Relaxed point defects in BiNbO4 (Pnna)

Each is one defect in a periodic cell, named by the atoms that it adds and removes. Nearby atoms may have rearranged, and its site needn't be the most stable one. Unless it was free, the lattice is the bulk crystal's, which may come from another functional.

One O vacancy (Bi16Nb16O63, charge +2), loosely relaxed in r2SCAN:
95
Lattice="11.4203 0 0 5.7101 0 -10.0313 0 11.728 0" pbc="T T T"
O 13.476 3.614 -9.989
O 16.302 3.58 -10.029
O 12.194 8.114 -10.009
O 7.719 3.645 -9.922
O 16.751 10.418 -9.717
O 9.004 1.169 -9.623
O 10.959 10.577 -9.632
O 14.748 1.102 -9.55
Bi 7.157 11.694 -8.939
Bi 12.85 11.696 -8.87
Nb 10.601 8.797 -8.842
Nb 9.45 2.916 -8.747
Nb 15.119 2.907 -8.743
Bi 7.232 5.744 -8.662
Nb 16.121 8.848 -8.696
Bi 12.842 5.876 -8.634
O 5.265 7.042 -8.091
O 10.944 7.026 -7.957
O 9.033 4.681 -7.885
O 14.707 4.71 -7.931
O 6.533 9.33 -7.707
O 7.774 2.213 -7.514
O 10.635 2.218 -7.482
O 13.467 2.23 -7.506
O 9.372 9.495 -7.515
O 12.153 9.514 -7.51
O 14.947 9.649 -7.545
O 4.887 2.263 -7.43
O 6.176 4.697 -7.161
O 13.853 7.115 -7.183
O 11.889 4.724 -7.085
O 8.142 6.985 -7.112
Bi 4.317 5.891 -6.491
Bi 10.024 5.879 -6.372
Nb 7.824 8.81 -6.426
Nb 6.582 2.921 -6.258
Nb 12.289 2.956 -6.232
Nb 13.343 8.819 -6.225
Bi 10.024 0 -6.121
Bi 4.241 0.086 -6.102
O 8.061 10.579 -5.51
O 6.13 1.199 -5.375
O 11.859 1.177 -5.387
O 13.784 10.582 -5.396
O 6.539 8.061 -5.087
O 3.672 8.155 -5.125
O 10.603 3.638 -5.034
O 4.909 3.692 -5.001
O 7.744 3.658 -4.968
O 9.356 8.125 -5.043
O 12.191 8.051 -4.974
O 13.468 3.628 -4.933
O 5.285 10.566 -4.675
O 9.005 1.159 -4.622
O 10.958 10.558 -4.556
O 3.29 1.184 -4.543
Nb 5.064 8.703 -4.01
Bi 12.828 0.044 -3.866
Bi 7.147 11.711 -3.921
Nb 9.435 2.908 -3.752
Nb 3.723 2.979 -3.739
Nb 10.535 8.78 -3.733
Bi 7.158 5.782 -3.643
Bi 12.802 5.86 -3.534
O 5.188 7.029 -2.95
O 8.99 4.683 -2.906
O 10.907 7.003 -2.874
O 3.286 4.718 -2.846
O 3.705 9.582 -2.67
O 6.515 9.462 -2.571
O 7.757 2.225 -2.528
O 10.623 2.219 -2.476
O 2.056 2.254 -2.472
O 12.22 9.398 -2.486
O 9.331 9.504 -2.479
O 4.889 2.229 -2.438
O 6.15 4.696 -2.093
O 8.071 6.996 -2.078
O 11.834 4.684 -2.034
O 2.285 7.011 -1.927
Nb 2.372 8.964 -1.574
Bi 4.318 5.844 -1.365
Bi 9.928 5.828 -1.345
Nb 7.704 8.788 -1.291
Nb 0.847 2.914 -1.207
Nb 6.59 2.93 -1.244
Bi 4.356 0.135 -1.135
Bi 9.975 11.696 -1.1
O 2.399 10.576 -0.461
O 0.433 1.12 -0.387
O 6.173 1.17 -0.373
O 8.103 10.536 -0.379
O 9.422 8.094 -0.083
O 4.892 3.637 -0.015
O 3.549 8.175 -0.001

O in place of one Nb atom (Bi16Nb15O65, charge -7), loosely relaxed in r2SCAN:
96
Lattice="11.4203 0 0 5.7101 0 -10.0313 0 11.728 0" pbc="T T T"
O 13.54 3.626 -10.03
O 7.553 3.762 -10.01
O 9.224 8.115 -9.925
O 14.699 1.184 -9.657
O 16.526 10.556 -9.699
O 8.941 1.131 -9.593
O 10.896 10.579 -9.567
Bi 7.193 0.166 -8.946
Nb 15.14 2.874 -8.782
Nb 16.25 8.785 -8.824
Bi 12.658 0.111 -8.718
Bi 7.425 5.675 -8.709
Nb 10.516 8.755 -8.718
Bi 12.592 5.517 -8.344
O 5.201 6.986 -8.073
O 11.862 3.507 -8.029
O 9.146 4.756 -7.927
O 14.661 4.583 -7.804
O 10.846 7.068 -7.786
O 5.148 2.174 -7.715
O 6.527 9.478 -7.728
O 12.25 9.465 -7.645
O 11.278 1.193 -7.465
O 15.127 9.488 -7.458
O 9.364 9.569 -7.434
O 7.898 1.87 -7.161
O 13.87 1.919 -7.197
O 6.212 4.64 -7.243
O 13.883 7.036 -7.146
O 8.015 7.051 -7.049
Bi 4.358 5.869 -6.499
Nb 12.202 2.84 -6.309
Nb 6.624 2.862 -6.325
O 12.028 5.148 -6.259
Nb 13.423 8.746 -6.344
Nb 7.643 8.823 -6.35
Bi 4.092 0.139 -6.224
Bi 9.869 5.69 -6.234
Bi 9.897 0.13 -6.139
O 13.714 10.625 -5.533
O 7.86 10.565 -5.389
O 5.974 1.237 -5.337
O 10.343 3.372 -5.335
O 4.826 3.624 -5.171
O 6.336 8.149 -5.17
O 11.722 1.245 -5.057
O 12.185 8.12 -5.074
O 7.685 3.739 -5.01
O 3.534 8.108 -4.993
O 9.239 8.172 -4.99
O 13.436 3.524 -4.918
O 10.95 10.541 -4.664
O 5.091 10.594 -4.651
O 3.283 1.086 -4.501
O 8.889 1.072 -4.42
Bi 6.936 0 -3.871
Bi 12.835 11.69 -3.855
Nb 3.7 2.944 -3.823
Bi 7.216 5.958 -3.754
Nb 4.814 8.826 -3.812
Nb 10.54 8.821 -3.818
Nb 9.275 2.886 -3.73
Bi 12.907 5.852 -3.747
O 9.116 4.803 -3.066
O 5.302 7.032 -3.086
O 10.991 7.013 -3.035
O 3.37 4.712 -2.944
O 6.551 9.458 -2.685
O 7.688 2.412 -2.596
O 12.252 9.465 -2.626
O 2.093 2.241 -2.476
O 4.915 2.257 -2.545
O 10.565 2.365 -2.489
O 9.435 9.495 -2.455
O 3.692 9.437 -2.429
O 6.281 4.798 -2.294
O 11.862 4.709 -2.238
O 8.154 7.069 -2.152
O 2.393 7.024 -2.113
Bi 10.036 5.888 -1.477
Bi 4.439 5.831 -1.437
Nb 0.843 2.953 -1.271
Nb 1.967 8.763 -1.282
Nb 7.641 8.816 -1.246
Bi 9.865 11.691 -1.158
Nb 6.424 3.032 -1.133
Bi 4.214 0.095 -1.025
O 7.998 10.585 -0.565
O 0.385 1.168 -0.487
O 2.303 10.543 -0.456
O 6.145 1.204 -0.401
O 4.999 3.958 -0.362
O 0.641 8.097 -0.135
O 6.336 8.094 -0.104
O 10.545 3.677 -0.038
O 9.237 8.153 -0.016

O in place of one Nb atom (Bi16Nb15O65, charge -6, atomic moments summing to 0.9 μB), loosely relaxed in r2SCAN:
96
Lattice="11.4203 0 0 5.7101 0 -10.0313 0 11.728 0" pbc="T T T"
O 13.444 3.54 -9.954
O 14.943 8.122 -10.019
O 7.503 3.715 -9.929
O 9.228 8.122 -9.936
O 16.534 10.536 -9.701
O 8.936 1.101 -9.586
O 14.67 1.144 -9.589
O 10.887 10.576 -9.582
Bi 7.181 0.152 -8.933
Bi 12.637 0.149 -8.751
Nb 15.134 2.875 -8.774
Nb 16.242 8.785 -8.811
Bi 7.401 5.661 -8.701
Nb 10.529 8.768 -8.748
Bi 12.679 5.612 -8.438
O 11.579 3.627 -7.973
O 5.228 7.007 -8.041
O 14.689 4.636 -7.875
O 9.079 4.733 -7.881
O 10.902 7.025 -7.85
O 5.125 2.184 -7.697
O 6.546 9.462 -7.73
O 11.209 1.448 -7.596
O 12.256 9.478 -7.647
O 9.4 9.527 -7.427
O 15.138 9.507 -7.441
O 7.892 1.866 -7.15
O 13.782 2.098 -7.242
O 6.196 4.648 -7.226
O 13.884 7.063 -7.201
O 8.066 7.05 -7.038
Bi 4.359 5.87 -6.502
O 12.136 5.079 -6.408
Nb 7.666 8.82 -6.356
Nb 6.623 2.868 -6.316
Nb 12.196 2.859 -6.298
Bi 9.91 5.741 -6.29
Nb 13.407 8.753 -6.338
Bi 4.152 0.061 -6.168
Bi 9.895 0.159 -6.174
O 7.927 10.613 -5.457
O 13.731 10.593 -5.483
O 5.984 1.23 -5.321
O 10.379 3.417 -5.288
O 11.768 1.19 -5.205
O 4.786 3.607 -5.188
O 12.154 8.111 -5.104
O 6.378 8.171 -5.146
O 7.669 3.727 -4.986
O 3.548 8.09 -5.012
O 9.235 8.167 -4.957
O 13.373 3.514 -4.811
O 5.138 10.581 -4.653
O 10.915 10.562 -4.65
O 3.255 1.081 -4.522
O 8.929 1.1 -4.49
Bi 7.009 0.01 -3.891
Bi 12.8 11.678 -3.852
Nb 3.678 2.928 -3.834
Nb 4.818 8.799 -3.809
Nb 10.538 8.829 -3.799
Nb 9.294 2.915 -3.71
Bi 12.924 5.824 -3.679
Bi 7.242 5.963 -3.746
O 5.311 7.018 -3.092
O 9.133 4.806 -3.034
O 11.003 7.034 -3
O 3.381 4.71 -2.933
O 6.554 9.457 -2.661
O 12.283 9.467 -2.662
O 4.927 2.236 -2.575
O 7.732 2.368 -2.59
O 10.616 2.329 -2.535
O 2.128 2.223 -2.409
O 3.7 9.43 -2.444
O 9.435 9.503 -2.423
O 6.305 4.796 -2.274
O 11.885 4.715 -2.172
O 2.417 7.011 -2.104
O 8.159 7.067 -2.133
Bi 4.45 5.827 -1.436
Bi 10.052 5.917 -1.442
Nb 1.957 8.761 -1.278
Nb 0.841 2.93 -1.243
Nb 6.395 3.012 -1.172
Nb 7.646 8.818 -1.239
Bi 4.185 0.087 -1.056
Bi 9.848 11.687 -1.123
O 0.358 1.159 -0.46
O 6.136 1.162 -0.45
O 2.286 10.531 -0.46
O 7.994 10.569 -0.488
O 4.954 3.898 -0.395
O 0.623 8.084 -0.163
O 10.479 3.65 -0.094
O 6.352 8.066 -0.095
